Relaxed structures: R-3m As(0001) on Fm-3m Cu(100)

8 cells of As(0001) on 15 of Cu(100), with [1-210] along [011]; the film is strained by +0.5% and −3.2% in the plane and +3.2% along its normal. The learned potential PET-MAD placed the film on the substrate, for up to three pairs of terminations. DFT then relaxed up to 6 Å on each side of the interface, with the rest of the substrate held and the rest of the film rigid, and the same atoms of each slab alone.

The interface (As64Cu105), relaxed in r2SCAN+rVV10:
169
Lattice="7.5718 0 0 0 12.6197 0 0 0 38.4" pbc="T T F"
Cu 0 2.523 6.533
Cu 2.524 2.523 6.533
Cu 5.048 2.523 6.533
Cu 0 5.047 6.533
Cu 2.524 5.047 6.533
Cu 5.048 5.047 6.533
Cu 0 7.571 6.533
Cu 2.524 7.571 6.533
Cu 5.048 7.571 6.533
Cu 0 10.095 6.533
Cu 2.524 10.095 6.533
Cu 5.048 10.095 6.533
Cu 0 12.618 6.533
Cu 2.524 12.618 6.533
Cu 5.048 12.618 6.533
Cu 1.261 1.261 8.251
Cu 3.785 1.261 8.251
Cu 6.309 1.261 8.251
Cu 1.261 3.784 8.251
Cu 3.785 3.784 8.251
Cu 6.309 3.784 8.251
Cu 1.261 6.308 8.251
Cu 3.785 6.308 8.251
Cu 6.309 6.308 8.251
Cu 1.261 8.832 8.251
Cu 3.785 8.832 8.251
Cu 6.309 8.832 8.251
Cu 1.261 11.356 8.251
Cu 3.785 11.356 8.251
Cu 6.309 11.356 8.251
Cu 0.001 0.001 10.029
Cu 2.525 0.001 10.029
Cu 5.048 0.001 10.029
Cu 0.001 2.525 10.029
Cu 2.525 2.525 10.029
Cu 5.048 2.525 10.029
Cu 0.001 5.049 10.029
Cu 2.525 5.049 10.029
Cu 5.048 5.049 10.029
Cu 0.001 7.573 10.029
Cu 2.525 7.573 10.029
Cu 5.048 7.573 10.029
Cu 0.001 10.097 10.029
Cu 2.525 10.097 10.029
Cu 5.048 10.097 10.029
Cu 1.262 1.262 11.783
Cu 3.786 1.262 11.783
Cu 6.31 1.262 11.783
Cu 1.262 3.786 11.783
Cu 3.786 3.786 11.783
Cu 6.31 3.786 11.783
Cu 1.262 6.31 11.783
Cu 3.786 6.31 11.783
Cu 6.31 6.31 11.783
Cu 1.262 8.834 11.783
Cu 3.786 8.834 11.783
Cu 6.31 8.834 11.783
Cu 1.262 11.358 11.783
Cu 3.786 11.358 11.783
Cu 6.31 11.358 11.783
Cu 0.002 7.562 13.544
Cu 2.527 7.572 13.546
Cu 5.049 7.56 13.544
Cu 2.527 10.093 13.54
Cu 5.051 10.104 13.54
Cu 7.57 10.103 13.54
Cu 0.008 0.006 13.557
Cu 2.524 0.013 13.554
Cu 5.04 0.006 13.558
Cu 2.526 2.528 13.569
Cu 5.052 2.524 13.564
Cu 7.564 2.524 13.564
Cu 0.007 5.043 13.563
Cu 2.524 5.037 13.557
Cu 5.041 5.045 13.564
Cu 6.308 1.25 15.343
Cu 1.278 6.317 15.327
Cu 3.772 6.316 15.335
Cu 6.312 6.305 15.328
Cu 1.255 8.837 15.302
Cu 3.808 8.835 15.303
Cu 6.312 8.833 15.282
Cu 1.27 11.351 15.312
Cu 3.779 11.354 15.319
Cu 6.31 11.367 15.322
Cu 1.266 1.27 15.355
Cu 3.782 1.268 15.359
Cu 1.256 3.776 15.354
Cu 3.793 3.779 15.36
Cu 6.306 3.791 15.352
Cu 2.529 2.53 17.115
Cu 5.07 2.512 17.137
Cu 7.559 2.513 17.125
Cu 0 5.057 17.086
Cu 2.513 5.06 17.109
Cu 5.039 5.063 17.091
Cu 0.015 7.57 17.066
Cu 2.531 7.606 17.079
Cu 5.056 7.572 17.078
Cu 2.533 10.09 17.051
Cu 5.067 10.097 17.077
Cu 7.567 10.099 17.069
Cu 0.008 12.606 17.08
Cu 2.513 12.589 17.113
Cu 5.03 12.606 17.083
As 6.374 8.804 18.925
As 2.598 8.895 19.206
As 6.395 2.508 19.326
As 0.701 5.651 19.296
As 4.535 5.665 19.331
As 0.72 12.037 19.286
As 4.519 12.05 19.324
As 2.607 2.567 19.445
As 0.675 9.862 20.504
As 4.528 9.86 20.505
As 2.61 6.747 20.576
As 6.407 6.784 20.615
As 2.611 0.416 20.677
As 6.409 0.422 20.698
As 0.696 3.597 20.728
As 4.524 3.593 20.726
As 0.719 1.445 22.992
As 4.508 1.441 22.987
As 2.613 4.6 22.972
As 6.399 4.62 22.982
As 4.504 7.747 22.99
As 0.724 7.751 22.994
As 2.612 10.89 22.966
As 6.398 10.913 22.997
As 2.613 2.483 24.298
As 6.399 2.483 24.298
As 0.72 5.638 24.298
As 4.506 5.638 24.298
As 2.613 8.793 24.298
As 6.399 8.793 24.298
As 0.72 11.947 24.298
As 4.506 11.947 24.298
As 2.614 0.395 26.684
As 6.4 0.395 26.684
As 0.721 3.55 26.684
As 4.507 3.55 26.684
As 2.614 6.705 26.684
As 6.4 6.705 26.684
As 0.721 9.86 26.684
As 4.507 9.86 26.684
As 0.722 1.426 27.988
As 4.508 1.426 27.988
As 2.615 4.581 27.988
As 6.401 4.581 27.988
As 0.722 7.736 27.988
As 4.508 7.736 27.988
As 2.615 10.891 27.988
As 6.401 10.891 27.988
As 2.616 2.377 30.72
As 6.402 2.377 30.72
As 0.723 5.532 30.72
As 4.509 5.532 30.72
As 2.616 8.687 30.72
As 6.402 8.687 30.72
As 0.723 11.842 30.72
As 4.509 11.842 30.72
As 2.617 0.255 32.037
As 6.403 0.255 32.037
As 0.724 3.409 32.037
As 4.51 3.409 32.037
As 2.617 6.564 32.037
As 6.403 6.564 32.037
As 0.724 9.719 32.037
As 4.51 9.719 32.037

The strained slab of R-3m As(0001) alone (As64), relaxed in r2SCAN+rVV10:
64
Lattice="7.5718 0 0 0 12.6197 0 0 0 26.88" pbc="T T F"
As 2.62 2.566 6.904
As 6.406 2.566 6.905
As 0.727 5.721 6.905
As 4.513 5.721 6.905
As 2.62 8.876 6.904
As 6.406 8.875 6.904
As 0.727 12.03 6.904
As 4.513 12.03 6.904
As 2.62 0.455 8.231
As 6.406 0.455 8.231
As 0.727 3.61 8.231
As 4.513 3.609 8.231
As 2.62 6.765 8.231
As 6.406 6.764 8.232
As 0.727 9.919 8.231
As 4.513 9.919 8.231
As 0.724 1.404 10.943
As 4.51 1.404 10.943
As 2.617 4.559 10.943
As 6.403 4.559 10.943
As 0.724 7.714 10.943
As 4.51 7.714 10.943
As 2.617 10.869 10.943
As 6.403 10.869 10.943
As 2.617 2.444 12.252
As 6.403 2.444 12.252
As 0.724 5.599 12.252
As 4.51 5.599 12.252
As 2.617 8.754 12.252
As 6.403 8.754 12.252
As 0.724 11.909 12.252
As 4.51 11.909 12.252
As 2.618 0.357 14.639
As 6.404 0.357 14.639
As 0.725 3.511 14.639
As 4.511 3.511 14.639
As 2.618 6.666 14.639
As 6.404 6.666 14.639
As 0.725 9.821 14.639
As 4.511 9.821 14.639
As 0.725 1.388 15.942
As 4.511 1.388 15.942
As 2.618 4.543 15.942
As 6.404 4.543 15.942
As 0.725 7.698 15.942
As 4.511 7.698 15.942
As 2.618 10.853 15.942
As 6.404 10.853 15.942
As 2.619 2.339 18.674
As 6.405 2.339 18.674
As 0.727 5.494 18.674
As 4.512 5.494 18.674
As 2.619 8.649 18.674
As 6.405 8.649 18.674
As 0.727 11.803 18.674
As 4.512 11.803 18.674
As 2.62 0.216 19.991
As 6.406 0.216 19.991
As 0.727 3.371 19.991
As 4.513 3.371 19.991
As 2.62 6.526 19.991
As 6.406 6.526 19.991
As 0.727 9.681 19.991
As 4.513 9.681 19.991
